Relaxed structures from a DFT study of these cases:
- a 2-atom Au cluster on bare Si(100), with buckled dimers (p(2×2))
- a single Au adatom on bare Si(100), with buckled dimers (p(2×2))
- a 3-atom Au cluster on bare Si(100), with buckled dimers (p(2×2))
- a 4-atom Au cluster on bare Si(100), with buckled dimers (p(2×2))
- a 5-atom Au cluster on bare Si(100), with buckled dimers (p(2×2))
- a 6-atom Au cluster on bare Si(100), with buckled dimers (p(2×2))

They can include metastable forms and reference structures, such as a clean host or a free molecule. Learned potentials proposed many of the starting structures, and made any amorphous part.

A slab (Au6H16Si56), relaxed in r2SCAN+rVV10 with the first 32 atoms held:
78
Lattice="10.8715 0 0 0 10.8715 0 0 0 27.7" pbc="T T F"
H 0.814 0.798 2.007
H 6.227 0.815 2
H 1.92 1.904 2.007
H 7.338 1.927 2
H 3.515 3.532 2.007
H 8.969 3.509 2
H 4.622 4.638 2.007
H 10.08 4.621 2
H 6.25 6.233 2.007
H 0.791 6.251 2
H 7.356 7.34 2.007
H 1.903 7.362 2
H 3.533 8.945 2
H 8.951 8.968 2.007
H 4.644 10.056 2
H 10.057 10.074 2.007
Si 0 0 2.928
Si 5.436 0 2.928
Si 2.718 2.718 2.928
Si 8.154 2.718 2.928
Si 0 5.436 2.928
Si 5.436 5.436 2.928
Si 2.718 8.154 2.928
Si 8.154 8.154 2.928
Si 4.077 1.359 4.287
Si 9.513 1.359 4.287
Si 1.359 4.077 4.287
Si 6.795 4.077 4.287
Si 4.077 6.795 4.287
Si 9.513 6.795 4.287
Si 1.359 9.513 4.287
Si 6.795 9.513 4.287
Si 8.138 0.019 5.645
Si 10.838 2.75 5.632
Si 8.178 5.415 5.646
Si 5.411 8.172 5.638
Si 2.735 10.847 5.64
Si 5.443 2.72 5.67
Si 2.697 5.463 5.656
Si 0.047 8.105 5.651
Si 1.355 1.378 6.89
Si 6.777 6.778 6.914
Si 9.531 9.491 6.894
Si 4.063 4.115 6.975
Si 6.807 1.373 7.073
Si 9.532 4.094 7.083
Si 1.372 6.77 7.131
Si 4.059 9.488 7.066
Si 2.663 2.743 8.247
Si 8.186 8.107 8.196
Si 0.036 10.843 8.189
Si 5.44 5.472 8.32
Si 5.398 0.019 8.408
Si 8.169 2.755 8.47
Si 2.746 8.125 8.536
Si 0.025 5.388 8.559
Si 3.968 1.424 9.637
Si 9.676 1.369 9.642
Si 6.786 9.408 9.583
Si 9.424 6.82 9.747
Si 1.338 9.608 9.712
Si 6.736 4.142 9.762
Si 1.429 3.948 9.878
Si 4.167 6.745 9.884
Si 8.759 10.275 10.4
Si 10.394 8.644 10.848
Si 2.339 0.414 11.003
Si 5.019 3.064 10.957
Si 3.333 4.814 10.982
Si 7.614 5.972 10.961
Si 0.552 2.084 11.108
Si 5.977 7.757 11.065
Au 3.924 10.302 12.362
Au 5.935 1.599 12.514
Au 9.813 1.7 12.734
Au 6.452 9.43 12.682
Au 9.361 9.695 12.724
Au 7.779 0.499 14.097

A slab (Au6H16Si56), relaxed in r2SCAN+rVV10 with the first 32 atoms held:
78
Lattice="10.8715 0 0 0 10.8715 0 0 0 27.7" pbc="T T F"
H 0.814 0.798 2.007
H 6.227 0.815 2
H 1.92 1.904 2.007
H 7.338 1.927 2
H 3.515 3.532 2.007
H 8.969 3.509 2
H 4.622 4.638 2.007
H 10.08 4.621 2
H 6.25 6.233 2.007
H 0.791 6.251 2
H 7.356 7.34 2.007
H 1.903 7.362 2
H 3.533 8.945 2
H 8.951 8.968 2.007
H 4.644 10.056 2
H 10.057 10.074 2.007
Si 0 0 2.928
Si 5.436 0 2.928
Si 2.718 2.718 2.928
Si 8.154 2.718 2.928
Si 0 5.436 2.928
Si 5.436 5.436 2.928
Si 2.718 8.154 2.928
Si 8.154 8.154 2.928
Si 4.077 1.359 4.287
Si 9.513 1.359 4.287
Si 1.359 4.077 4.287
Si 6.795 4.077 4.287
Si 4.077 6.795 4.287
Si 9.513 6.795 4.287
Si 1.359 9.513 4.287
Si 6.795 9.513 4.287
Si 8.119 0.036 5.644
Si 5.475 2.678 5.643
Si 10.841 2.75 5.633
Si 8.175 5.418 5.642
Si 5.411 8.176 5.642
Si 2.744 10.845 5.633
Si 2.713 5.449 5.652
Si 0.009 8.137 5.652
Si 1.357 1.361 6.883
Si 4.115 4.059 6.921
Si 6.793 6.797 6.922
Si 9.479 9.527 6.921
Si 6.796 1.358 7.123
Si 9.501 4.074 7.079
Si 1.361 6.793 7.073
Si 4.085 9.52 7.079
Si 10.849 0.03 8.196
Si 2.741 2.688 8.196
Si 5.504 5.383 8.252
Si 8.086 8.207 8.251
Si 8.168 2.724 8.527
Si 10.869 5.426 8.458
Si 2.721 8.164 8.458
Si 5.422 10.866 8.527
Si 1.419 3.939 9.649
Si 4.186 6.712 9.64
Si 9.404 6.878 9.64
Si 1.299 9.651 9.649
Si 9.613 1.292 9.753
Si 3.977 1.427 9.753
Si 6.787 4.162 9.837
Si 6.803 9.428 9.837
Si 3.211 4.915 10.827
Si 10.378 8.675 10.826
Si 4.908 3.243 10.903
Si 8.681 10.348 10.904
Si 2.217 0.472 11.027
Si 0.502 2.245 11.027
Si 7.716 5.968 11.072
Si 5.875 7.621 11.071
Au 9.733 6.42 12.302
Au 3.857 7.17 12.301
Au 10.375 3.792 12.451
Au 3.215 9.798 12.452
Au 1.698 5.472 12.565
Au 1.02 8.119 12.565

A slab (Au6H16Si56), relaxed in r2SCAN+rVV10 with the first 32 atoms held:
78
Lattice="10.8715 0 0 0 10.8715 0 0 0 27.7" pbc="T T F"
H 0.814 0.798 2.007
H 6.227 0.815 2
H 1.92 1.904 2.007
H 7.338 1.927 2
H 3.515 3.532 2.007
H 8.969 3.509 2
H 4.622 4.638 2.007
H 10.08 4.621 2
H 6.25 6.233 2.007
H 0.791 6.251 2
H 7.356 7.34 2.007
H 1.903 7.362 2
H 3.533 8.945 2
H 8.951 8.968 2.007
H 4.644 10.056 2
H 10.057 10.074 2.007
Si 0 0 2.928
Si 5.436 0 2.928
Si 2.718 2.718 2.928
Si 8.154 2.718 2.928
Si 0 5.436 2.928
Si 5.436 5.436 2.928
Si 2.718 8.154 2.928
Si 8.154 8.154 2.928
Si 4.077 1.359 4.287
Si 9.513 1.359 4.287
Si 1.359 4.077 4.287
Si 6.795 4.077 4.287
Si 4.077 6.795 4.287
Si 9.513 6.795 4.287
Si 1.359 9.513 4.287
Si 6.795 9.513 4.287
Si 8.129 0.022 5.646
Si 5.462 2.704 5.644
Si 10.852 2.738 5.643
Si 8.172 5.415 5.648
Si 2.688 5.469 5.638
Si 0.017 8.135 5.646
Si 5.41 8.182 5.645
Si 2.75 10.832 5.635
Si 1.371 1.335 6.894
Si 4.066 4.09 6.908
Si 6.785 6.803 6.927
Si 9.51 9.519 6.934
Si 6.793 1.361 7.081
Si 9.516 4.077 7.08
Si 1.36 6.808 7.082
Si 4.079 9.503 7.098
Si 0.019 0.003 8.235
Si 2.742 2.678 8.19
Si 5.426 5.445 8.25
Si 8.17 8.126 8.264
Si 5.422 0.011 8.487
Si 8.157 2.713 8.472
Si 0.025 5.431 8.465
Si 2.708 8.161 8.513
Si 1.496 4 9.63
Si 9.594 1.282 9.695
Si 4.012 1.452 9.742
Si 6.711 4.139 9.689
Si 9.485 6.851 9.746
Si 6.894 9.507 9.75
Si 4.059 6.68 9.814
Si 1.289 9.602 9.771
Si 6.094 7.495 10.562
Si 2.185 0.571 10.914
Si 0.498 2.289 10.919
Si 10.357 8.673 10.937
Si 4.98 3.196 10.996
Si 7.757 5.832 10.973
Si 8.687 10.4 11.005
Si 3.216 4.848 11.054
Au 1.465 4.277 12.482
Au 8.18 0.77 12.879
Au 6.139 2.698 12.922
Au 10.175 2.744 12.908
Au 8.13 4.723 12.942
Au 8.174 2.717 14.789

A slab (Au6H16Si56), relaxed in r2SCAN+rVV10 with the first 32 atoms held:
78
Lattice="10.8715 0 0 0 10.8715 0 0 0 27.7" pbc="T T F"
H 0.814 0.798 2.007
H 6.227 0.815 2
H 1.92 1.904 2.007
H 7.338 1.927 2
H 3.515 3.532 2.007
H 8.969 3.509 2
H 4.622 4.638 2.007
H 10.08 4.621 2
H 6.25 6.233 2.007
H 0.791 6.251 2
H 7.356 7.34 2.007
H 1.903 7.362 2
H 3.533 8.945 2
H 8.951 8.968 2.007
H 4.644 10.056 2
H 10.057 10.074 2.007
Si 0 0 2.928
Si 5.436 0 2.928
Si 2.718 2.718 2.928
Si 8.154 2.718 2.928
Si 0 5.436 2.928
Si 5.436 5.436 2.928
Si 2.718 8.154 2.928
Si 8.154 8.154 2.928
Si 4.077 1.359 4.287
Si 9.513 1.359 4.287
Si 1.359 4.077 4.287
Si 6.795 4.077 4.287
Si 4.077 6.795 4.287
Si 9.513 6.795 4.287
Si 1.359 9.513 4.287
Si 6.795 9.513 4.287
Si 8.131 0.032 5.646
Si 5.463 2.694 5.636
Si 8.173 5.404 5.644
Si 2.696 5.45 5.64
Si 0.029 8.133 5.627
Si 2.735 10.856 5.644
Si 10.827 2.755 5.654
Si 5.429 8.168 5.655
Si 1.346 1.37 6.915
Si 4.093 4.077 6.914
Si 6.814 6.774 6.938
Si 9.522 9.508 6.9
Si 6.801 1.385 7.088
Si 9.473 4.071 7.121
Si 1.34 6.784 7.059
Si 4.096 9.535 7.072
Si 10.806 0.07 8.227
Si 2.688 2.747 8.216
Si 8.203 8.132 8.224
Si 5.438 5.425 8.258
Si 2.733 8.139 8.406
Si 5.483 0.011 8.479
Si 10.831 5.454 8.486
Si 8.098 2.732 8.574
Si 1.218 9.51 9.57
Si 4.066 1.503 9.69
Si 1.44 4.073 9.688
Si 4.127 6.725 9.679
Si 6.956 9.443 9.67
Si 9.518 1.25 9.805
Si 9.445 6.879 9.797
Si 6.662 4.191 9.863
Si 2.156 0.583 10.647
Si 0.506 2.246 10.802
Si 5.821 7.808 10.907
Si 7.539 6.089 10.957
Si 4.76 3.406 11.063
Si 2.983 5.196 11.061
Si 10.519 8.547 11.12
Si 8.656 10.314 11.088
Au 1.458 6.812 12.001
Au 1.795 9.507 12.066
Au 4.529 1.403 12.277
Au 7.019 0.262 12.506
Au 4.745 9.191 12.451
Au 3.171 10.743 13.949

A slab (Au6H16Si56), relaxed in r2SCAN+rVV10 with the first 32 atoms held:
78
Lattice="10.8715 0 0 0 10.8715 0 0 0 27.7" pbc="T T F"
H 0.814 0.798 2.007
H 6.227 0.815 2
H 1.92 1.904 2.007
H 7.338 1.927 2
H 3.515 3.532 2.007
H 8.969 3.509 2
H 4.622 4.638 2.007
H 10.08 4.621 2
H 6.25 6.233 2.007
H 0.791 6.251 2
H 7.356 7.34 2.007
H 1.903 7.362 2
H 3.533 8.945 2
H 8.951 8.968 2.007
H 4.644 10.056 2
H 10.057 10.074 2.007
Si 0 0 2.928
Si 5.436 0 2.928
Si 2.718 2.718 2.928
Si 8.154 2.718 2.928
Si 0 5.436 2.928
Si 5.436 5.436 2.928
Si 2.718 8.154 2.928
Si 8.154 8.154 2.928
Si 4.077 1.359 4.287
Si 9.513 1.359 4.287
Si 1.359 4.077 4.287
Si 6.795 4.077 4.287
Si 4.077 6.795 4.287
Si 9.513 6.795 4.287
Si 1.359 9.513 4.287
Si 6.795 9.513 4.287
Si 8.126 0.022 5.631
Si 5.465 2.684 5.648
Si 10.867 2.741 5.65
Si 8.176 5.401 5.646
Si 2.697 5.455 5.64
Si 0.028 8.125 5.634
Si 5.418 8.163 5.643
Si 2.716 0.024 5.657
Si 4.063 4.059 6.915
Si 6.772 6.746 6.931
Si 9.514 9.516 6.887
Si 1.37 1.42 7.004
Si 4.081 9.544 7.029
Si 6.811 1.354 7.089
Si 9.525 4.063 7.08
Si 1.357 6.784 7.074
Si 10.823 0.027 8.228
Si 8.181 8.106 8.171
Si 5.428 5.352 8.263
Si 2.76 2.785 8.366
Si 2.69 8.225 8.392
Si 8.203 2.686 8.493
Si 10.868 5.423 8.493
Si 5.441 10.858 8.459
Si 4.093 6.761 9.583
Si 6.927 9.416 9.623
Si 6.727 4.042 9.748
Si 9.449 6.874 9.709
Si 1.226 9.595 9.657
Si 9.567 1.233 9.82
Si 4.056 1.414 9.773
Si 1.393 4.046 9.865
Si 7.65 5.895 10.848
Si 5.967 7.575 10.772
Si 2.261 0.411 10.934
Si 0.557 2.127 10.968
Si 10.45 8.562 11.013
Si 2.702 5.638 11.111
Si 8.567 10.304 11.094
Si 5.491 2.64 11.2
Au 6.976 0.99 12.102
Au 1.389 7.425 12.14
Au 4.34 4.404 12.311
Au 6.049 9.325 12.425
Au 4.159 7.264 12.521
Au 3.343 9.912 12.457

A slab (Au6H16Si56), relaxed in PBEsol with the first 32 atoms held:
78
Lattice="10.8715 0 0 0 10.8715 0 0 0 27.7" pbc="T T F"
H 0.814 0.798 2.007
H 6.227 0.815 2
H 1.92 1.904 2.007
H 7.338 1.927 2
H 3.515 3.532 2.007
H 8.969 3.509 2
H 4.622 4.638 2.007
H 10.08 4.621 2
H 6.25 6.233 2.007
H 0.791 6.251 2
H 7.356 7.34 2.007
H 1.903 7.362 2
H 3.533 8.945 2
H 8.951 8.968 2.007
H 4.644 10.056 2
H 10.057 10.074 2.007
Si 0 0 2.928
Si 5.436 0 2.928
Si 2.718 2.718 2.928
Si 8.154 2.718 2.928
Si 0 5.436 2.928
Si 5.436 5.436 2.928
Si 2.718 8.154 2.928
Si 8.154 8.154 2.928
Si 4.077 1.359 4.287
Si 9.513 1.359 4.287
Si 1.359 4.077 4.287
Si 6.795 4.077 4.287
Si 4.077 6.795 4.287
Si 9.513 6.795 4.287
Si 1.359 9.513 4.287
Si 6.795 9.513 4.287
Si 8.118 0.038 5.642
Si 5.476 2.677 5.642
Si 10.841 2.75 5.628
Si 8.176 5.418 5.636
Si 5.41 8.176 5.636
Si 2.744 10.844 5.628
Si 2.714 5.448 5.651
Si 0.008 8.138 5.651
Si 1.358 1.361 6.876
Si 4.115 4.057 6.921
Si 6.793 6.797 6.911
Si 9.479 9.529 6.921
Si 6.797 1.357 7.118
Si 9.503 4.074 7.067
Si 1.361 6.793 7.068
Si 4.083 9.519 7.067
Si 10.854 0.027 8.193
Si 2.735 2.692 8.194
Si 5.51 5.379 8.244
Si 8.079 8.213 8.244
Si 10.869 5.421 8.446
Si 2.721 8.169 8.446
Si 8.171 2.728 8.512
Si 5.417 10.864 8.512
Si 1.404 3.936 9.649
Si 4.192 6.723 9.618
Si 9.395 6.865 9.616
Si 1.314 9.655 9.648
Si 9.621 1.309 9.738
Si 3.968 1.411 9.739
Si 6.812 4.174 9.824
Si 6.776 9.416 9.823
Si 4.893 3.266 10.804
Si 3.216 4.917 10.791
Si 10.373 8.672 10.787
Si 8.697 10.323 10.798
Si 2.214 0.477 11.036
Si 0.505 2.24 11.034
Si 7.719 5.974 11.072
Si 5.874 7.613 11.069
Au 9.778 6.432 12.226
Au 3.815 7.165 12.231
Au 10.383 3.819 12.422
Au 3.209 9.778 12.425
Au 1.671 5.478 12.494
Au 1.051 8.118 12.496

A slab (Au6H16Si56), relaxed in rev-vdW-DF2 with the first 32 atoms held:
78
Lattice="10.8715 0 0 0 10.8715 0 0 0 27.7" pbc="T T F"
H 0.814 0.798 2.007
H 6.227 0.815 2
H 1.92 1.904 2.007
H 7.338 1.927 2
H 3.515 3.532 2.007
H 8.969 3.509 2
H 4.622 4.638 2.007
H 10.08 4.621 2
H 6.25 6.233 2.007
H 0.791 6.251 2
H 7.356 7.34 2.007
H 1.903 7.362 2
H 3.533 8.945 2
H 8.951 8.968 2.007
H 4.644 10.056 2
H 10.057 10.074 2.007
Si 0 0 2.928
Si 5.436 0 2.928
Si 2.718 2.718 2.928
Si 8.154 2.718 2.928
Si 0 5.436 2.928
Si 5.436 5.436 2.928
Si 2.718 8.154 2.928
Si 8.154 8.154 2.928
Si 4.077 1.359 4.287
Si 9.513 1.359 4.287
Si 1.359 4.077 4.287
Si 6.795 4.077 4.287
Si 4.077 6.795 4.287
Si 9.513 6.795 4.287
Si 1.359 9.513 4.287
Si 6.795 9.513 4.287
Si 10.842 2.749 5.644
Si 2.744 10.845 5.644
Si 8.12 0.036 5.653
Si 5.474 2.678 5.654
Si 2.713 5.449 5.662
Si 8.175 5.419 5.652
Si 0.009 8.137 5.663
Si 5.411 8.175 5.653
Si 1.358 1.361 6.904
Si 4.113 4.06 6.942
Si 6.794 6.796 6.942
Si 9.479 9.527 6.942
Si 6.797 1.357 7.138
Si 9.502 4.074 7.096
Si 1.361 6.793 7.092
Si 4.084 9.519 7.096
Si 10.853 0.025 8.228
Si 2.736 2.694 8.228
Si 5.501 5.383 8.282
Si 8.088 8.208 8.282
Si 10.868 5.427 8.485
Si 2.721 8.163 8.486
Si 8.168 2.724 8.55
Si 5.422 10.866 8.55
Si 1.412 3.946 9.693
Si 4.186 6.72 9.68
Si 9.404 6.872 9.679
Si 1.304 9.643 9.693
Si 9.606 1.289 9.786
Si 3.984 1.43 9.786
Si 6.79 4.157 9.873
Si 6.799 9.432 9.873
Si 3.215 4.92 10.87
Si 10.374 8.671 10.874
Si 4.914 3.239 10.96
Si 8.674 10.353 10.962
Si 2.222 0.475 11.066
Si 0.496 2.244 11.066
Si 7.715 5.966 11.115
Si 5.877 7.622 11.116
Au 9.718 6.407 12.397
Au 3.876 7.187 12.4
Au 10.379 3.754 12.558
Au 3.213 9.84 12.56
Au 1.715 5.462 12.651
Au 1.006 8.136 12.652

A slab (Au6H16Si56), relaxed in PBEsol with the first 32 atoms held:
78
Lattice="10.8715 0 0 0 10.8715 0 0 0 27.7" pbc="T T F"
H 0.814 0.798 2.007
H 6.227 0.815 2
H 1.92 1.904 2.007
H 7.338 1.927 2
H 3.515 3.532 2.007
H 8.969 3.509 2
H 4.622 4.638 2.007
H 10.08 4.621 2
H 6.25 6.233 2.007
H 0.791 6.251 2
H 7.356 7.34 2.007
H 1.903 7.362 2
H 3.533 8.945 2
H 8.951 8.968 2.007
H 4.644 10.056 2
H 10.057 10.074 2.007
Si 0 0 2.928
Si 5.436 0 2.928
Si 2.718 2.718 2.928
Si 8.154 2.718 2.928
Si 0 5.436 2.928
Si 5.436 5.436 2.928
Si 2.718 8.154 2.928
Si 8.154 8.154 2.928
Si 4.077 1.359 4.287
Si 9.513 1.359 4.287
Si 1.359 4.077 4.287
Si 6.795 4.077 4.287
Si 4.077 6.795 4.287
Si 9.513 6.795 4.287
Si 1.359 9.513 4.287
Si 6.795 9.513 4.287
Si 8.131 0.021 5.645
Si 5.462 2.704 5.64
Si 10.852 2.736 5.641
Si 8.172 5.415 5.646
Si 2.686 5.472 5.632
Si 0.017 8.137 5.643
Si 5.407 8.183 5.638
Si 2.751 10.829 5.632
Si 1.368 1.329 6.891
Si 4.066 4.093 6.898
Si 6.782 6.805 6.918
Si 9.515 9.52 6.935
Si 6.793 1.361 7.071
Si 9.516 4.077 7.073
Si 1.36 6.81 7.073
Si 4.077 9.5 7.092
Si 0.017 0.008 8.249
Si 2.738 2.68 8.176
Si 5.423 5.449 8.243
Si 8.165 8.128 8.255
Si 0.028 5.432 8.449
Si 5.421 0.009 8.47
Si 8.154 2.715 8.458
Si 2.711 8.152 8.503
Si 1.5 4.009 9.617
Si 9.578 1.291 9.693
Si 4.023 1.458 9.717
Si 6.715 4.139 9.674
Si 9.483 6.846 9.722
Si 6.894 9.514 9.733
Si 4.054 6.67 9.805
Si 1.298 9.585 9.772
Si 6.111 7.478 10.504
Si 2.169 0.591 10.845
Si 0.489 2.298 10.898
Si 10.34 8.677 10.898
Si 4.99 3.193 10.983
Si 3.231 4.835 11.046
Si 7.767 5.824 10.959
Si 8.685 10.398 10.987
Au 1.459 4.221 12.431
Au 8.194 0.776 12.862
Au 6.171 2.686 12.894
Au 10.16 2.742 12.893
Au 8.125 4.699 12.924
Au 8.175 2.706 14.764

A slab (Au6H16Si56), relaxed in rev-vdW-DF2 with the first 32 atoms held:
78
Lattice="10.8715 0 0 0 10.8715 0 0 0 27.7" pbc="T T F"
H 0.814 0.798 2.007
H 6.227 0.815 2
H 1.92 1.904 2.007
H 7.338 1.927 2
H 3.515 3.532 2.007
H 8.969 3.509 2
H 4.622 4.638 2.007
H 10.08 4.621 2
H 6.25 6.233 2.007
H 0.791 6.251 2
H 7.356 7.34 2.007
H 1.903 7.362 2
H 3.533 8.945 2
H 8.951 8.968 2.007
H 4.644 10.056 2
H 10.057 10.074 2.007
Si 0 0 2.928
Si 5.436 0 2.928
Si 2.718 2.718 2.928
Si 8.154 2.718 2.928
Si 0 5.436 2.928
Si 5.436 5.436 2.928
Si 2.718 8.154 2.928
Si 8.154 8.154 2.928
Si 4.077 1.359 4.287
Si 9.513 1.359 4.287
Si 1.359 4.077 4.287
Si 6.795 4.077 4.287
Si 4.077 6.795 4.287
Si 9.513 6.795 4.287
Si 1.359 9.513 4.287
Si 6.795 9.513 4.287
Si 2.689 5.469 5.647
Si 2.75 10.831 5.646
Si 8.132 0.02 5.658
Si 5.462 2.704 5.653
Si 10.853 2.735 5.655
Si 8.171 5.416 5.659
Si 0.017 8.136 5.657
Si 5.411 8.181 5.654
Si 1.37 1.329 6.918
Si 4.066 4.089 6.925
Si 6.783 6.802 6.947
Si 9.515 9.518 6.96
Si 6.795 1.362 7.097
Si 9.515 4.077 7.097
Si 1.36 6.808 7.098
Si 4.08 9.503 7.114
Si 2.738 2.679 8.217
Si 0.016 0.006 8.282
Si 5.425 5.443 8.279
Si 8.167 8.126 8.293
Si 5.423 0.012 8.509
Si 8.156 2.714 8.499
Si 0.025 5.431 8.488
Si 2.71 8.159 8.537
Si 9.591 1.293 9.743
Si 1.494 4.004 9.67
Si 6.713 4.136 9.727
Si 4.017 1.452 9.772
Si 4.056 6.68 9.849
Si 9.489 6.849 9.779
Si 6.896 9.517 9.787
Si 1.303 9.595 9.822
Si 6.094 7.5 10.609
Si 2.199 0.569 10.971
Si 0.5 2.297 10.97
Si 4.984 3.192 11.044
Si 7.763 5.827 11.019
Si 10.367 8.662 10.991
Si 3.207 4.847 11.102
Si 8.693 10.402 11.053
Au 1.509 4.343 12.629
Au 8.203 0.745 12.968
Au 6.121 2.674 12.995
Au 10.199 2.764 12.98
Au 8.112 4.743 13.024
Au 8.178 2.719 14.887
